Relaxed structures from a DFT study of CH3CH(CH3)NCHCO adsorbed on Ni(111)

They can include metastable forms and reference structures, such as a clean host or a free molecule. Learned potentials proposed many of the starting structures, and made any amorphous part.

A slab (C5H8NNi64O, net moment 38 μB), relaxed in rev-vdW-DF2 with the first 32 atoms held:
79
Lattice="9.8909 0 0 -4.9455 8.5658 0 0 0 25" pbc="T T F"
Ni 0 0 6
Ni 2.473 0 6
Ni 4.946 0 6
Ni 7.418 0 6
Ni -1.236 2.141 6
Ni 1.236 2.141 6
Ni 3.709 2.141 6
Ni 6.182 2.141 6
Ni -2.473 4.283 6
Ni 0 4.283 6
Ni 2.473 4.283 6
Ni 4.946 4.283 6
Ni -3.709 6.424 6
Ni -1.236 6.424 6
Ni 1.236 6.424 6
Ni 3.709 6.424 6
Ni 0 1.428 8.019
Ni 2.473 1.428 8.019
Ni 4.946 1.428 8.019
Ni 7.418 1.428 8.019
Ni -1.236 3.569 8.019
Ni 1.236 3.569 8.019
Ni 3.709 3.569 8.019
Ni 6.182 3.569 8.019
Ni -2.473 5.71 8.019
Ni 0 5.71 8.019
Ni 2.473 5.71 8.019
Ni 4.946 5.71 8.019
Ni -3.709 7.852 8.019
Ni -1.236 7.852 8.019
Ni 1.236 7.852 8.019
Ni 3.709 7.852 8.019
Ni 1.244 0.702 10.028
Ni 3.713 0.706 10.027
Ni 8.66 0.701 10.019
Ni 4.95 2.846 10.024
Ni 0.01 2.854 10.02
Ni 2.484 2.856 10.022
Ni 7.419 2.85 10.034
Ni -1.245 4.989 10.049
Ni 1.237 5.005 10.016
Ni 3.71 5.006 10.027
Ni 6.188 4.984 10.034
Ni -2.478 7.124 10.038
Ni 0.004 7.143 10.029
Ni 4.954 7.119 10.048
Ni 6.186 0.738 10.063
Ni 2.493 7.131 10.064
Ni 0.022 0.003 12.012
Ni 4.955 0.017 12.035
Ni 7.412 0.024 12.023
Ni -1.172 2.102 11.993
Ni 1.255 2.124 12.027
Ni 3.685 2.106 12.015
Ni 4.851 4.242 12.017
Ni 0.037 4.281 12.018
Ni 2.427 4.269 12.002
Ni -1.217 6.43 12.03
Ni 1.221 6.434 12.027
Ni -2.467 8.537 12.029
Ni -2.362 4.255 12.087
Ni -3.671 6.367 12.11
Ni 6.203 2.201 12.182
Ni 3.666 6.464 12.153
C 5.271 5.486 13.512
N 6.716 3.449 13.63
C 5.531 4.125 13.951
O 4.317 6.198 14.007
H 8.322 2.304 14.279
C 7.479 2.837 14.765
H 4.906 3.733 14.764
H 6.246 1.05 14.879
H -1.241 4.649 15.04
C 6.665 1.814 15.551
C -1.84 3.95 15.643
H 5.843 2.281 16.116
H 7.245 4.516 16.133
H 7.321 1.311 16.276
H -1.197 3.516 16.422

A slab (C5H8NNi64O, net moment 38.3 μB), relaxed in rev-vdW-DF2 with the first 32 atoms held:
79
Lattice="9.8909 0 0 -4.9455 8.5658 0 0 0 25" pbc="T T F"
Ni 0 0 6
Ni 2.473 0 6
Ni 4.946 0 6
Ni 7.418 0 6
Ni -1.236 2.141 6
Ni 1.236 2.141 6
Ni 3.709 2.141 6
Ni 6.182 2.141 6
Ni -2.473 4.283 6
Ni 0 4.283 6
Ni 2.473 4.283 6
Ni 4.946 4.283 6
Ni -3.709 6.424 6
Ni -1.236 6.424 6
Ni 1.236 6.424 6
Ni 3.709 6.424 6
Ni 0 1.428 8.019
Ni 2.473 1.428 8.019
Ni 4.946 1.428 8.019
Ni 7.418 1.428 8.019
Ni -1.236 3.569 8.019
Ni 1.236 3.569 8.019
Ni 3.709 3.569 8.019
Ni 6.182 3.569 8.019
Ni -2.473 5.71 8.019
Ni 0 5.71 8.019
Ni 2.473 5.71 8.019
Ni 4.946 5.71 8.019
Ni -3.709 7.852 8.019
Ni -1.236 7.852 8.019
Ni 1.236 7.852 8.019
Ni 3.709 7.852 8.019
Ni 1.243 0.712 10.027
Ni 3.715 0.705 10.022
Ni 6.191 0.711 10.021
Ni 8.661 0.717 10.021
Ni 0.006 2.865 10.032
Ni 2.473 2.855 10.021
Ni 4.95 2.852 10.023
Ni 1.237 5.002 10.033
Ni 3.716 4.998 10.021
Ni -2.458 7.13 10.032
Ni 0.01 7.127 10.033
Ni 4.956 7.134 10.021
Ni 7.424 2.873 10.061
Ni -1.243 4.987 10.055
Ni 6.203 4.985 10.06
Ni 2.465 7.128 10.051
Ni 0.014 0.003 12.025
Ni 4.94 0.018 12.003
Ni 7.444 0.015 12.012
Ni -1.215 2.128 12.015
Ni 1.242 2.141 12.024
Ni 3.701 2.13 12.019
Ni 6.169 2.117 12.011
Ni 2.492 4.259 12.003
Ni 4.922 4.275 12.012
Ni -3.705 6.441 12.014
Ni 3.742 6.43 12.012
Ni -2.465 8.561 12.024
Ni -0.003 4.287 12.074
Ni -1.226 6.408 12.073
Ni 1.306 6.457 12.127
Ni 7.358 4.243 12.256
C -0.294 5.53 13.554
O 0.772 6.144 13.974
N -2.312 4.375 14.17
H 6.038 2.038 14.281
H 4.78 4.267 14.28
C -1.228 4.998 14.539
H 7.564 1.873 15.194
C 6.578 2.358 15.194
C 6.696 3.878 15.247
C 5.335 4.564 15.193
H 5.431 5.659 15.191
H -0.991 5.139 15.605
H 6 1.999 16.058
H 4.729 4.258 16.058
H 7.183 4.153 16.201

A slab (C5H8NNi64O, net moment 38.3 μB), relaxed in rev-vdW-DF2 with the first 32 atoms held:
79
Lattice="9.8909 0 0 -4.9455 8.5658 0 0 0 25" pbc="T T F"
Ni 0 0 6
Ni 2.473 0 6
Ni 4.946 0 6
Ni 7.418 0 6
Ni -1.236 2.141 6
Ni 1.236 2.141 6
Ni 3.709 2.141 6
Ni 6.182 2.141 6
Ni -2.473 4.283 6
Ni 0 4.283 6
Ni 2.473 4.283 6
Ni 4.946 4.283 6
Ni -3.709 6.424 6
Ni -1.236 6.424 6
Ni 1.236 6.424 6
Ni 3.709 6.424 6
Ni 0 1.428 8.019
Ni 2.473 1.428 8.019
Ni 4.946 1.428 8.019
Ni 7.418 1.428 8.019
Ni -1.236 3.569 8.019
Ni 1.236 3.569 8.019
Ni 3.709 3.569 8.019
Ni 6.182 3.569 8.019
Ni -2.473 5.71 8.019
Ni 0 5.71 8.019
Ni 2.473 5.71 8.019
Ni 4.946 5.71 8.019
Ni -3.709 7.852 8.019
Ni -1.236 7.852 8.019
Ni 1.236 7.852 8.019
Ni 3.709 7.852 8.019
Ni 1.244 0.708 10.024
Ni 8.656 0.708 10.024
Ni 2.473 2.849 10.021
Ni 7.429 2.849 10.021
Ni 4.95 2.854 10.021
Ni -1.221 4.991 10.036
Ni 1.232 4.991 10.036
Ni 3.71 4.997 10.024
Ni 6.193 4.996 10.025
Ni -2.459 7.129 10.033
Ni 0.005 7.143 10.045
Ni 2.469 7.128 10.033
Ni 4.951 7.134 10.028
Ni 3.726 0.703 10.05
Ni 6.173 0.702 10.051
Ni 0.006 2.867 10.06
Ni 1.252 2.111 12.023
Ni 8.651 2.112 12.023
Ni 3.705 2.164 12.006
Ni 6.196 2.163 12.005
Ni 2.505 4.272 12.011
Ni 4.952 4.289 12.025
Ni 7.4 4.273 12.01
Ni -3.701 6.419 12.025
Ni 3.714 6.418 12.025
Ni -2.485 8.556 12.018
Ni 2.495 8.555 12.018
Ni 4.95 8.552 12.027
Ni 0.007 4.208 12.144
Ni -1.218 6.416 12.07
Ni 1.232 6.417 12.071
Ni 4.95 0.056 12.179
C 0.01 6.07 13.563
O 0.011 4.849 13.996
N -0.001 8.404 14.063
H 4.923 1.875 14.39
C 0.001 7.181 14.511
C 4.932 0.97 15.023
H 2.766 0.933 15.204
H 7.098 0.978 15.202
H -0.007 6.954 15.588
C 3.651 0.96 15.857
C 6.212 0.985 15.856
H 3.615 0.095 16.537
H 6.267 0.118 16.532
H 3.603 1.875 16.465
H 6.243 1.899 16.467

A slab (C5H8NNi64O, net moment 38.3 μB), relaxed in rev-vdW-DF2 with the first 32 atoms held:
79
Lattice="9.8909 0 0 -4.9455 8.5658 0 0 0 25" pbc="T T F"
Ni 0 0 6
Ni 2.473 0 6
Ni 4.946 0 6
Ni 7.418 0 6
Ni -1.236 2.141 6
Ni 1.236 2.141 6
Ni 3.709 2.141 6
Ni 6.182 2.141 6
Ni -2.473 4.283 6
Ni 0 4.283 6
Ni 2.473 4.283 6
Ni 4.946 4.283 6
Ni -3.709 6.424 6
Ni -1.236 6.424 6
Ni 1.236 6.424 6
Ni 3.709 6.424 6
Ni 0 1.428 8.019
Ni 2.473 1.428 8.019
Ni 4.946 1.428 8.019
Ni 7.418 1.428 8.019
Ni -1.236 3.569 8.019
Ni 1.236 3.569 8.019
Ni 3.709 3.569 8.019
Ni 6.182 3.569 8.019
Ni -2.473 5.71 8.019
Ni 0 5.71 8.019
Ni 2.473 5.71 8.019
Ni 4.946 5.71 8.019
Ni -3.709 7.852 8.019
Ni -1.236 7.852 8.019
Ni 1.236 7.852 8.019
Ni 3.709 7.852 8.019
Ni 1.242 0.726 10.05
Ni 3.716 0.709 10.021
Ni 6.192 0.714 10.025
Ni 8.659 0.722 10.033
Ni 0.012 2.848 10.046
Ni 2.465 2.844 10.05
Ni 4.951 2.858 10.021
Ni 7.426 2.862 10.036
Ni -1.239 4.986 10.036
Ni 1.231 4.988 10.033
Ni 3.71 4.993 10.024
Ni -2.473 7.132 10.021
Ni 0.005 7.129 10.025
Ni 2.476 7.136 10.029
Ni 4.949 7.139 10.024
Ni 6.199 4.987 10.062
Ni 7.421 0.001 12.025
Ni 3.741 2.133 12.005
Ni 6.169 2.123 12.01
Ni 2.478 4.296 12.018
Ni 4.92 4.286 12.023
Ni -1.227 6.444 12.01
Ni 1.237 6.421 12.025
Ni 3.703 6.427 12.029
Ni 6.166 6.445 12.023
Ni -2.449 8.542 12.006
Ni 0.014 8.557 12.026
Ni 4.937 8.554 12.018
Ni -1.229 2.15 12.072
Ni -0.004 4.272 12.073
Ni 7.357 4.318 12.149
Ni 1.295 2.107 12.178
C -0.904 3.377 13.564
O -1.963 3.988 13.995
N 1.114 2.208 14.065
H 2.874 1.181 14.386
C 0.056 2.82 14.515
C 2.096 1.64 15.022
H 3.176 3.518 15.188
H -3.955 8.344 15.214
H -0.141 2.933 15.591
C 2.749 2.747 15.848
C 1.457 0.535 15.863
H 2.231 0.041 16.467
H 0.692 0.935 16.545
H 3.562 2.323 16.454
H 2.027 3.226 16.527

A slab (C5H8NNi64O, net moment 38.3 μB), relaxed in rev-vdW-DF2 with the first 32 atoms held:
79
Lattice="9.8909 0 0 -4.9455 8.5658 0 0 0 25" pbc="T T F"
Ni 0 0 6
Ni 2.473 0 6
Ni 4.946 0 6
Ni 7.418 0 6
Ni -1.236 2.141 6
Ni 1.236 2.141 6
Ni 3.709 2.141 6
Ni 6.182 2.141 6
Ni -2.473 4.283 6
Ni 0 4.283 6
Ni 2.473 4.283 6
Ni 4.946 4.283 6
Ni -3.709 6.424 6
Ni -1.236 6.424 6
Ni 1.236 6.424 6
Ni 3.709 6.424 6
Ni 0 1.428 8.019
Ni 2.473 1.428 8.019
Ni 4.946 1.428 8.019
Ni 7.418 1.428 8.019
Ni -1.236 3.569 8.019
Ni 1.236 3.569 8.019
Ni 3.709 3.569 8.019
Ni 6.182 3.569 8.019
Ni -2.473 5.71 8.019
Ni 0 5.71 8.019
Ni 2.473 5.71 8.019
Ni 4.946 5.71 8.019
Ni -3.709 7.852 8.019
Ni -1.236 7.852 8.019
Ni 1.236 7.852 8.019
Ni 3.709 7.852 8.019
Ni 1.236 0.719 10.027
Ni 3.706 0.719 10.037
Ni 6.173 0.707 10.038
Ni 8.654 0.714 10.027
Ni 7.428 2.846 10.03
Ni 1.235 4.997 10.018
Ni 3.716 4.994 10.02
Ni 6.192 4.981 10.016
Ni -2.459 7.123 10.02
Ni -0.007 7.146 10.039
Ni 2.474 7.142 10.021
Ni 4.96 7.139 10.019
Ni 0.029 2.834 10.068
Ni 2.473 2.847 10.052
Ni 4.934 2.837 10.057
Ni -1.226 5.004 10.056
Ni 7.405 0.01 12.028
Ni -1.213 2.132 12.039
Ni 6.201 2.144 12.031
Ni 0.018 4.253 12.013
Ni 4.971 4.302 12.018
Ni 7.425 4.256 12.025
Ni 2.481 4.35 12.002
Ni 1.259 6.444 11.995
Ni 3.715 6.446 12.015
Ni 6.152 6.383 11.999
Ni -2.547 8.493 12
Ni 4.913 8.559 12.013
Ni 4.924 0.05 12.105
Ni 3.738 2.239 12.13
Ni -1.214 6.357 12.132
Ni 1.303 2.123 12.224
C -1.245 8.188 13.501
N 2.634 1.899 13.694
C 2.622 0.506 13.915
O -1.107 7.005 13.996
H 2.713 4.667 14.14
H 1.029 4.106 14.466
H 1.961 0.135 14.714
C 2.068 4.079 14.831
C 2.584 2.664 14.98
H 4.686 3.206 14.989
H 1.884 2.107 15.633
C 3.978 2.638 15.614
H 4.356 1.61 15.71
H 2.104 4.602 15.799
H 3.946 3.094 16.615
